Relaxed structures: R-3m KTbS2(0001) on R-3m BaSiF6(11-20)

6 cells of KTbS2(0001) on 3 of BaSiF6(11-20), with [1-100] along [0001]; the film is strained by +1.9% and −0.8% in the plane and −0.3% along its normal. The learned potential PET-MAD placed the film on the substrate, for up to three pairs of terminations. DFT then relaxed up to 6 Å on each side of the interface, with the rest of the substrate held and the rest of the film rigid, and the same atoms of each slab alone.

The interface (18 Ba, 108 F, 18 K, 36 S, 18 Si and 18 Tb atoms), relaxed in r2SCAN+rVV10:
216
Lattice="3.3983 6.0493 0 -10.7686 6.0493 0 0 0 57.6" pbc="T T F"
F -9.46 5.421 6.971
F -4.737 5.421 6.971
F -0.015 5.421 6.971
F -7.36 6.674 6.967
F -2.638 6.674 6.967
F 2.085 6.674 6.967
F -7.617 4.521 8.123
F -2.895 4.521 8.123
F 1.827 4.521 8.123
Si -8.406 6.047 8.099
Si -3.684 6.047 8.099
Si 1.039 6.047 8.099
F -9.195 7.573 8.127
F -4.472 7.573 8.127
F 0.25 7.573 8.127
Ba -5.382 3.023 8.248
Ba -0.66 3.023 8.248
Ba -6.706 9.073 8.248
F -9.451 5.48 9.339
F -4.729 5.48 9.339
F -0.006 5.48 9.339
F -7.353 6.616 9.333
F -2.631 6.616 9.333
F 2.092 6.616 9.333
F -4.106 2.49 10.593
F 0.616 2.49 10.593
F -1.941 3.558 10.594
F -5.43 8.54 10.593
F -7.987 9.608 10.594
F -3.265 9.608 10.594
Ba 0.001 -0.001 11.734
Ba -6.045 6.048 11.734
Ba -1.323 6.049 11.734
F -2.32 1.486 11.779
Si -3.023 3.024 11.789
Si 1.7 3.024 11.789
F -3.724 4.563 11.778
F 0.998 4.563 11.778
F -8.366 7.536 11.779
F -3.644 7.536 11.779
Si -4.347 9.074 11.789
F -5.048 10.612 11.778
F -4.11 2.489 12.968
F 0.612 2.489 12.968
F -1.936 3.56 12.968
F -5.434 8.538 12.968
F -7.982 9.61 12.968
F -3.26 9.61 12.968
F -9.495 5.514 14.159
F -4.772 5.514 14.159
F -0.05 5.514 14.159
F -7.32 6.585 14.159
F -2.598 6.585 14.159
F 2.124 6.585 14.159
Ba -5.384 3.025 15.346
Ba -0.662 3.025 15.346
F -7.701 4.506 15.346
F -2.979 4.506 15.346
F 1.743 4.506 15.346
Si -8.407 6.049 15.346
Si -3.685 6.049 15.346
Si 1.037 6.049 15.346
F -9.113 7.592 15.346
F -4.391 7.592 15.346
F 0.331 7.592 15.346
Ba -6.708 9.074 15.346
F -9.495 5.514 16.534
F -4.772 5.514 16.534
F -0.05 5.514 16.534
F -7.32 6.585 16.534
F -2.598 6.585 16.534
F 2.124 6.585 16.534
F -4.11 2.489 17.724
F 0.612 2.489 17.724
F -1.936 3.56 17.724
F -5.434 8.538 17.724
F -7.982 9.61 17.724
F -3.26 9.61 17.724
Ba 0 0 18.912
F -2.317 1.482 18.912
Si -3.023 3.025 18.912
Si 1.699 3.025 18.912
F -3.729 4.568 18.912
F 0.993 4.568 18.912
Ba -6.046 6.049 18.912
Ba -1.324 6.049 18.912
F -8.363 7.531 18.912
F -3.641 7.531 18.912
Si -4.347 9.074 18.912
F -5.053 10.617 18.912
F -4.11 2.489 20.099
F 0.612 2.489 20.099
F -1.936 3.56 20.099
F -5.434 8.538 20.099
F -7.982 9.61 20.099
F -3.26 9.61 20.099
F -9.495 5.514 21.29
F -4.772 5.514 21.29
F -0.05 5.514 21.29
F -7.32 6.585 21.29
F -2.598 6.585 21.29
F 2.124 6.585 21.29
Ba -0.663 3.032 22.504
F -7.704 4.519 22.472
F -2.987 4.499 22.474
F 1.736 4.513 22.487
Si -3.679 6.041 22.474
Si -8.41 6.053 22.468
Si 1.034 6.053 22.477
F -9.108 7.59 22.464
F -4.382 7.579 22.485
F 0.34 7.597 22.478
Ba -6.703 9.076 22.492
Ba -1.984 9.062 22.504
F -9.49 5.517 23.665
F -4.769 5.499 23.661
F -0.049 5.53 23.67
F -7.325 6.59 23.662
F -2.604 6.573 23.672
F 2.119 6.586 23.671
F 0.632 2.412 24.868
F -4.065 2.461 24.906
F -1.959 3.612 24.895
F -5.385 8.526 24.871
F -8.034 9.603 24.85
F -3.285 9.644 24.863
F 0.888 4.521 26.045
Ba -6.038 6.062 25.968
Ba -7.359 12.052 26.021
F -2.207 1.52 26.105
Si -3.004 3.039 26.105
Si 1.673 3.008 26.074
F -3.801 4.559 26.128
Ba -1.313 6.075 26.133
F -8.289 7.539 26.106
F -3.556 7.561 26.079
Si -4.329 9.086 26.105
F -5.1 10.614 26.074
F 0.619 2.402 27.219
F -1.951 3.661 27.244
F -5.407 8.478 27.218
F -8.043 9.696 27.199
F -3.261 9.698 27.226
F -4.04 2.435 27.264
K -4.825 4.063 29.345
K -7.193 8.344 29.28
K -1.078 2.26 29.377
S -6.005 6.213 31.126
S 1.102 6.193 31.119
S -2.41 4.191 31.156
S -9.528 8.216 31.204
S -2.507 8.18 31.194
S -6.086 10.23 31.216
Tb 0.058 0.123 32.623
Tb -7.142 4.156 32.621
Tb -0.028 4.191 32.637
Tb -3.637 6.19 32.635
Tb -3.548 2.128 32.651
Tb -7.213 8.211 32.767
S -1.178 2.148 34.113
S -4.775 4.159 34.119
S -1.278 6.161 34.129
S 2.3 4.175 34.157
S -8.36 6.16 34.153
S -4.851 8.181 34.156
K 1.169 2.12 36.278
K -2.42 4.136 36.278
K -6.01 6.153 36.278
K 1.074 6.153 36.278
K -2.516 8.169 36.278
K -6.105 10.186 36.278
S 0.039 0.107 38.426
S -3.551 2.123 38.426
S -7.14 4.14 38.426
S -0.057 4.14 38.426
S -3.646 6.156 38.426
S -7.236 8.173 38.426
Tb -1.192 2.12 39.904
Tb -4.782 4.136 39.904
Tb 2.302 4.136 39.904
Tb -8.371 6.153 39.904
Tb -1.288 6.153 39.904
Tb -4.877 8.169 39.904
S 1.166 2.115 41.384
S -2.424 4.132 41.384
S -6.013 6.148 41.384
S 1.07 6.148 41.384
S -2.519 8.165 41.384
S -6.109 10.181 41.384
K 0.036 0.103 43.531
K -3.553 2.12 43.531
K -7.143 4.136 43.531
K -0.059 4.136 43.531
K -3.649 6.153 43.531
K -7.238 8.169 43.531
S -1.211 2.088 45.658
S -4.801 4.105 45.658
S 2.3 4.137 45.655
S -8.391 6.121 45.658
S -1.289 6.153 45.655
S -4.879 8.17 45.655
Tb 1.161 2.112 47.112
Tb -2.428 4.128 47.112
Tb -6.018 6.145 47.112
Tb 1.047 6.108 47.151
Tb -2.543 8.124 47.151
Tb -6.132 10.141 47.151
S 0.02 0.079 48.619
S -3.569 2.095 48.619
S -7.159 4.111 48.619
S -0.084 4.097 48.584
S -3.674 6.114 48.584
S -7.263 8.13 48.584
K -1.209 2.085 50.445
K -4.798 4.102 50.445
K -8.388 6.118 50.445

The strained slab of R-3m KTbS2(0001) alone (18 K, 36 S and 18 Tb atoms), relaxed in r2SCAN+rVV10:
72
Lattice="3.3983 6.0493 0 -10.7686 6.0493 0 0 0 34.56" pbc="T T F"
K -7.159 8.275 6.695
K -1.089 2.092 6.805
K -4.828 4.194 6.806
S -2.396 4.145 8.571
S -6.005 6.216 8.618
S 1.112 6.166 8.621
S -9.518 8.189 8.618
S -2.495 8.192 8.62
S -6.081 10.194 8.659
Tb -3.538 2.11 10.096
Tb -7.134 4.138 10.08
Tb -0.023 4.162 10.074
Tb -10.704 6.144 10.08
Tb -3.614 6.179 10.074
Tb -7.205 8.192 10.219
S -1.165 2.129 11.562
S -4.758 4.148 11.562
S 2.304 4.15 11.605
S -8.358 6.142 11.605
S -1.276 6.138 11.566
S -4.837 8.161 11.605
K 1.177 2.102 13.721
K -2.412 4.119 13.721
K -6.002 6.135 13.721
K 1.082 6.135 13.721
K -2.508 8.152 13.721
K -6.098 10.168 13.721
S 0.047 0.089 15.869
S -3.543 2.106 15.869
S -7.133 4.122 15.869
S -0.049 4.122 15.869
S -3.638 6.139 15.869
S -7.228 8.155 15.869
Tb -1.184 2.102 17.347
Tb -4.774 4.119 17.347
Tb 2.31 4.119 17.347
Tb -8.363 6.135 17.347
Tb -1.28 6.135 17.347
Tb -4.869 8.152 17.347
S 1.174 2.098 18.827
S -2.416 4.114 18.827
S -6.005 6.131 18.827
S 1.078 6.131 18.827
S -2.511 8.147 18.827
S -6.101 10.164 18.827
K 0.044 0.086 20.973
K -3.545 2.102 20.973
K -7.135 4.119 20.973
K -0.051 4.119 20.973
K -3.641 6.135 20.973
K -7.23 8.152 20.973
S -1.204 2.071 23.101
S -4.793 4.088 23.101
S 2.308 4.119 23.098
S -8.383 6.104 23.101
S -1.281 6.136 23.098
S -4.871 8.152 23.098
Tb 1.169 2.095 24.555
Tb -2.42 4.111 24.555
Tb -6.01 6.127 24.555
Tb 1.055 6.09 24.594
Tb -2.535 8.107 24.594
Tb -6.125 10.123 24.594
S -0.076 4.08 26.026
S -3.666 6.097 26.026
S -7.255 8.113 26.026
S 0.028 0.061 26.061
S -3.561 2.078 26.061
S -7.151 4.094 26.061
K -1.201 2.068 27.888
K -4.79 4.085 27.888
K -8.38 6.101 27.888
